Relaxed structures from a DFT study of one Sb atom on free-standing monolayer 1T-HfS2 with two S vacancies, one in each face and as close as they can be

They can include metastable forms and reference structures, such as a clean host or a free molecule. Learned potentials proposed many of the starting structures, and made any amorphous part.

A slab (Hf16S30Sb, net moment 1 μB), relaxed in r2SCAN+rVV10:
47
Lattice="14.5334 0 0 -7.2667 12.5863 0 0 0 17" pbc="T T F"
S 8.164 2.584 6.724
S -0.917 5.72 6.7
S 2.684 5.723 6.678
S 6.318 5.783 6.724
S 9.96 5.752 6.655
S -2.773 8.935 6.699
S 0.889 8.906 6.672
S -0.971 12.053 6.677
S 4.445 2.569 6.812
S 4.509 9.001 6.805
S 2.779 11.995 6.804
S 11.899 2.53 6.872
S 8.14 9.044 6.872
S 0.794 2.506 6.974
S -4.701 12.024 6.973
Hf 8.136 4.7 8.134
Hf 11.749 4.743 8.12
Hf -0.941 7.849 8.062
Hf 2.672 7.783 8.108
Hf 9.981 7.807 8.12
Hf 0.808 11.013 8.108
Hf 6.306 1.573 8.175
Hf 9.966 1.557 8.184
Hf 0.915 4.745 8.194
Hf 4.512 4.679 8.175
Hf 6.329 7.857 8.184
Hf -2.701 11.01 8.193
Hf 2.648 1.531 8.423
Hf 4.246 10.846 8.482
Hf -0.932 1.845 8.644
Hf -6.135 10.86 8.644
S 11.759 0.449 9.647
S 8.14 0.488 9.585
S 6.346 3.667 9.605
S 9.954 3.675 9.584
S -2.739 6.812 9.555
S 0.858 6.844 9.576
S 4.491 6.81 9.585
S 8.158 6.787 9.583
S -0.912 9.911 9.576
S 6.266 9.965 9.644
S 4.616 0.476 9.675
S 2.719 3.763 9.676
S 2.521 9.85 9.742
S -0.968 3.914 9.812
S -4.361 9.794 9.812
Sb 0.843 0.489 10.345
